Relaxed surfaces of Ba3SnS4 (Pm-3m)

Miller indices refer to the conventional cell with roughly a = 6.3 Å. A slab's termination, or an adsorbate's site, needn't be the most stable one. Unless it was free, the lattice is the bulk crystal's, which may come from another functional.

A (110) slab (9 Ba, 12 S and 3 Sn atoms), relaxed in r2SCAN+rVV10 with the first 12 atoms held:
24
Lattice="6.2641 0 0 0 8.8587 0 0 0 29.0881" pbc="T T F"
S 0 2.215 12.329
Ba 3.132 2.215 12.329
S 0 6.644 12.329
Ba 3.132 6.644 12.329
Sn 0 0 14.544
S 3.132 0 14.544
Ba 0 4.429 14.544
S 3.132 4.429 14.544
S 0 2.215 16.759
Ba 3.132 2.215 16.759
S 0 6.644 16.759
Ba 3.132 6.644 16.759
Ba 3.132 6.519 8.058
S 0 6.49 8.223
S 3.132 8.769 10.04
Ba 0 0.098 10.124
S 3.132 4.516 10.16
Sn 0 4.859 10.239
Sn 0 4.859 18.849
S 3.132 4.516 18.928
Ba 0 0.098 18.964
S 3.132 8.769 19.048
S 0 6.49 20.865
Ba 3.132 6.519 21.03

A (310) slab (18 Ba, 24 S and 6 Sn atoms), relaxed in r2SCAN+rVV10 with the first 16 atoms held:
48
Lattice="6.2641 0 0 0 19.8087 0 0 0 26.6948" pbc="T T F"
Sn 0 7.923 11.862
S 3.132 7.923 11.862
Ba 0 17.828 11.862
S 3.132 17.828 11.862
S 0 4.952 12.852
Ba 3.132 4.952 12.852
S 0 14.857 12.852
Ba 3.132 14.857 12.852
Sn 0 1.981 13.843
S 3.132 1.981 13.843
Ba 0 11.885 13.843
S 3.132 11.885 13.843
S 0 8.914 14.833
Ba 3.132 8.914 14.833
S 0 18.818 14.833
Ba 3.132 18.818 14.833
S 3.132 9.777 7.869
S 3.132 19.568 7.926
Ba 0 9.983 7.964
Sn 0 19.418 8.126
Ba 3.132 16.741 8.745
S 0 16.946 8.922
Ba 3.132 6.969 8.956
S 0 7.156 9.323
Ba 0 3.945 9.893
S 3.132 4.059 9.944
S 3.132 13.907 10.048
Sn 0 13.969 10.349
S 0 0.866 10.461
Ba 3.132 0.953 10.617
Ba 3.132 10.963 10.736
S 0 11.135 10.807
Ba 0 5.903 15.824
S 3.132 5.914 16.096
S 3.132 15.839 16.062
Sn 0 15.703 16.228
S 0 2.79 16.364
Ba 3.132 2.835 16.683
Ba 3.132 12.841 16.813
S 0 13.167 16.755
Sn 0 9.659 17.463
S 3.132 9.892 17.716
Ba 0 19.699 17.68
S 3.132 19.807 17.957
S 0 7.337 18.612
S 0 16.734 18.684
Ba 3.132 7.252 18.832
Ba 3.132 16.901 18.806

A (210) slab (12 Ba, 16 S and 4 Sn atoms), relaxed in r2SCAN+rVV10 with the first 16 atoms held:
32
Lattice="6.2641 0 0 0 14.0069 0 0 0 25.6048" pbc="T T F"
S 0 5.603 10.701
Ba 3.132 5.603 10.701
Ba 0 12.606 10.701
S 3.132 12.606 10.701
Sn 0 2.801 12.102
S 3.132 2.801 12.102
S 0 9.805 12.102
Ba 3.132 9.805 12.102
S 0 0 13.503
Ba 3.132 0 13.503
Ba 0 7.003 13.503
S 3.132 7.003 13.503
S 0 4.202 14.903
Ba 3.132 4.202 14.903
Sn 0 11.206 14.903
S 3.132 11.206 14.903
S 3.132 4.093 7.914
Ba 0 4.292 8.024
Ba 3.132 10.966 7.995
S 0 10.922 8.123
Ba 3.132 1.513 9.397
S 3.132 8.474 9.391
Sn 0 8.731 9.589
S 0 1.639 9.663
S 3.132 1.238 16.341
Ba 0 1.378 16.29
S 0 8.061 16.4
Ba 3.132 8.266 16.384
S 0 12.355 17.236
Sn 0 5.637 17.252
S 3.132 5.586 17.525
Ba 3.132 12.568 17.548

A (310) slab (27 Ba, 36 S and 9 Sn atoms), relaxed in r2SCAN+rVV10 with the first 24 atoms held:
72
Lattice="6.2641 0 0 0 19.8087 0 0 0 32.6374" pbc="T T F"
Sn 0 1.981 13.843
S 3.132 1.981 13.843
Ba 0 11.885 13.843
S 3.132 11.885 13.843
S 0 8.914 14.833
Ba 3.132 8.914 14.833
S 0 18.818 14.833
Ba 3.132 18.818 14.833
Ba 0 5.943 15.823
S 3.132 5.943 15.823
Sn 0 15.847 15.823
S 3.132 15.847 15.823
S 0 2.971 16.814
Ba 3.132 2.971 16.814
S 0 12.876 16.814
Ba 3.132 12.876 16.814
Ba 0 0 17.804
S 3.132 0 17.804
Sn 0 9.904 17.804
S 3.132 9.904 17.804
S 0 6.933 18.795
Ba 3.132 6.933 18.795
S 0 16.837 18.795
Ba 3.132 16.837 18.795
S 3.132 9.834 7.846
Ba 0 10 7.902
S 3.132 0.017 8.012
Sn 0 0.005 8.285
Ba 3.132 16.927 8.722
S 0 17.38 8.784
Ba 3.132 7.005 8.903
S 0 7.111 9.134
Ba 0 3.961 9.702
S 3.132 4.083 9.854
S 3.132 13.992 9.921
Sn 0 13.93 10.16
Ba 3.132 11.022 10.716
S 0 11.38 10.667
Ba 3.132 1.069 10.763
S 0 1.083 10.963
Sn 0 7.672 11.741
S 3.132 7.936 11.808
Ba 0 17.882 11.822
S 3.132 17.85 11.824
S 0 5.175 12.626
S 0 14.798 12.651
Ba 3.132 4.969 12.791
Ba 3.132 14.887 12.792
Ba 0 13.923 19.828
S 3.132 3.93 19.873
S 3.132 13.843 19.894
Sn 0 3.868 19.966
S 0 1.348 20.721
Ba 3.132 0.914 20.787
Ba 3.132 10.848 20.785
S 0 10.921 21.066
Ba 0 7.833 21.806
S 3.132 7.863 22.018
S 3.132 17.768 21.966
Sn 0 17.673 22.145
S 0 4.785 22.594
Ba 3.132 4.792 22.714
S 0 15.204 22.74
Ba 3.132 14.769 22.837
Sn 0 11.595 23.603
Ba 0 1.878 23.704
S 3.132 11.821 23.721
S 3.132 1.878 23.883
S 0 18.684 24.617
S 0 9.242 24.651
Ba 3.132 18.809 24.739
Ba 3.132 9.158 24.79

A (110) slab (15 Ba, 20 S and 5 Sn atoms), relaxed in r2SCAN+rVV10 with the first 12 atoms held:
40
Lattice="6.2641 0 0 0 8.8587 0 0 0 37.9468" pbc="T T F"
S 0 2.215 16.759
Ba 3.132 2.215 16.759
S 0 6.644 16.759
Ba 3.132 6.644 16.759
Ba 0 0 18.973
S 3.132 0 18.973
Sn 0 4.429 18.973
S 3.132 4.429 18.973
S 0 2.215 21.188
Ba 3.132 2.215 21.188
S 0 6.644 21.188
Ba 3.132 6.644 21.188
Ba 3.132 6.579 7.991
S 0 6.535 8.097
Sn 0 4.829 10.028
S 3.132 8.841 9.977
Ba 0 0.115 10.066
S 3.132 4.589 10.086
S 0 6.514 11.973
Ba 3.132 2.282 12.188
Ba 3.132 6.741 12.324
S 0 1.982 12.638
S 3.132 0.112 14.545
S 3.132 4.449 14.491
Ba 0 4.508 14.512
Sn 0 0.359 14.677
Sn 0 0.359 23.269
S 3.132 0.112 23.402
Ba 0 4.508 23.435
S 3.132 4.449 23.456
S 0 1.982 25.309
Ba 3.132 6.741 25.623
Ba 3.132 2.282 25.759
S 0 6.514 25.973
Ba 0 0.115 27.881
S 3.132 4.589 27.86
Sn 0 4.829 27.919
S 3.132 8.841 27.97
S 0 6.535 29.85
Ba 3.132 6.579 29.956

A (210) slab (18 Ba, 24 S and 6 Sn atoms), relaxed in r2SCAN+rVV10 with the first 16 atoms held:
48
Lattice="6.2641 0 0 0 14.0069 0 0 0 31.2076" pbc="T T F"
S 0 0 13.503
Ba 3.132 0 13.503
Ba 0 7.003 13.503
S 3.132 7.003 13.503
S 0 4.202 14.903
Ba 3.132 4.202 14.903
Sn 0 11.206 14.903
S 3.132 11.206 14.903
Ba 0 1.401 16.304
S 3.132 1.401 16.304
S 0 8.404 16.304
Ba 3.132 8.404 16.304
Sn 0 5.603 17.705
S 3.132 5.603 17.705
S 0 12.606 17.705
Ba 3.132 12.606 17.705
S 3.132 4.182 7.832
Ba 0 4.353 7.941
Ba 3.132 10.986 7.88
S 0 10.931 8.017
Ba 3.132 1.572 9.318
S 3.132 8.511 9.313
S 0 1.666 9.441
Sn 0 8.752 9.367
S 3.132 12.609 10.476
Ba 3.132 5.666 10.578
Ba 0 12.722 10.638
S 0 5.305 10.812
S 0 9.742 11.78
Sn 0 2.896 11.894
S 3.132 2.828 12.036
Ba 3.132 9.824 12.085
Ba 3.132 2.796 19.142
Ba 0 9.838 19.117
S 3.132 9.81 19.152
S 0 2.689 19.346
S 0 6.99 20.469
S 3.132 0.03 20.647
Ba 3.132 6.943 20.595
Sn 0 0.357 20.693
S 3.132 4.06 21.975
Ba 3.132 11.039 22.022
Ba 0 4.296 22.071
S 0 10.733 22.098
Sn 0 8.374 22.916
S 0 1.348 23.082
S 3.132 8.344 23.196
Ba 3.132 1.418 23.269
